Computed properties of Cs4MgAsP (R3m)

Cs4MgAsP was built from Cs4BeAs2 (R-3m; itself a constructed crystal) by replacing Be by Mg, then replacing 50% of the As by P in an ordered pattern.

VASP relaxed the cell in HSE06, with PBE PAW potentials (Mg, P, As, Cs_sv), a 450 eV cutoff, Gaussian smearing of 0.02 eV, 25% exact exchange screened at 0.2 1/Å, and energies, forces and stresses corrected to twice the k-points along each axis by r2SCAN's change. That geometry also served for G0W0@r2SCAN (VASP).

Computing times, on virtual CPUs of a shared Intel Xeon server
Method | k-points | One run
HSE06 (VASP) | 2×2×2 | not given
r2SCAN (VASP) | 5×5×5 | not given
r2SCAN+D3(BJ) (GPAW) | 5×5×5 | 20 min on 4 CPUs
MN15-L (VASP) | 5×5×5 | not given
r2SCANh (VASP) | 3×3×3 | not given
G0W0@r2SCAN (VASP) | 3×3×3 | not given
evGW0@r2SCAN (VASP) | 3×3×3 | not given
One run is the wall time to compute the 7-atom cell from scratch, at fixed geometry with those k-points, plus any analysis of its bands, orbitals and charges, which differs between methods. Semilocal runs correct the energies, forces and stresses of HSE06 (VASP) and r2SCANh (VASP) for a coarse k-mesh, and a single run's time leaves them out.

The G0W0@r2SCAN k-mesh misses a band edge, which was reached by a step of 0.08 eV along the r2SCAN bands. The formation energy's elemental references include orthorhombic P. The HSE06 k-mesh is coarse, which can put its gap about 0.1 eV off.

Band gap (eV): HSE06 gives 1.05, G0W0@r2SCAN gives 1.38
Formation energy (eV/atom): HSE06 gives −0.405
Volume per atom (Å³): HSE06 gives 47.71
Bulk modulus (GPa): HSE06 gives 12

In HSE06 the gap is indirect; the valence edge is mainly As p and P p. The self-consistent evGW0@r2SCAN in the program VASP gives a band gap of 1.49 eV. MN15-L typically makes a semiconductor's gap 0.5 eV too narrow. MN15-L in the program VASP disagrees on the band gap, giving 0.15 eV. PBEsol+D3(BJ) in the program Quantum ESPRESSO disagrees on the band gap, giving 0.41 eV.

At 0 K, PBEsol in the program GPAW finds no imaginary vibration at the zone centre.

data_Cs4MgAsP
_symmetry_space_group_name_H-M 'R3m'
_symmetry_Int_Tables_number 160
_cell_length_a 6.336
_cell_length_b 6.336
_cell_length_c 28.814
_cell_angle_alpha 90
_cell_angle_beta 90
_cell_angle_gamma 120
loop_
_atom_site_label
_atom_site_fract_x
_atom_site_fract_y
_atom_site_fract_z
Mg1 0 0 0.0014
P1 0 0 0.0838
As1 0 0 0.9159
Cs1 0 0 0.2074
Cs2 0 0 0.7899
Cs3 0 0 0.3893
Cs4 0 0 0.6123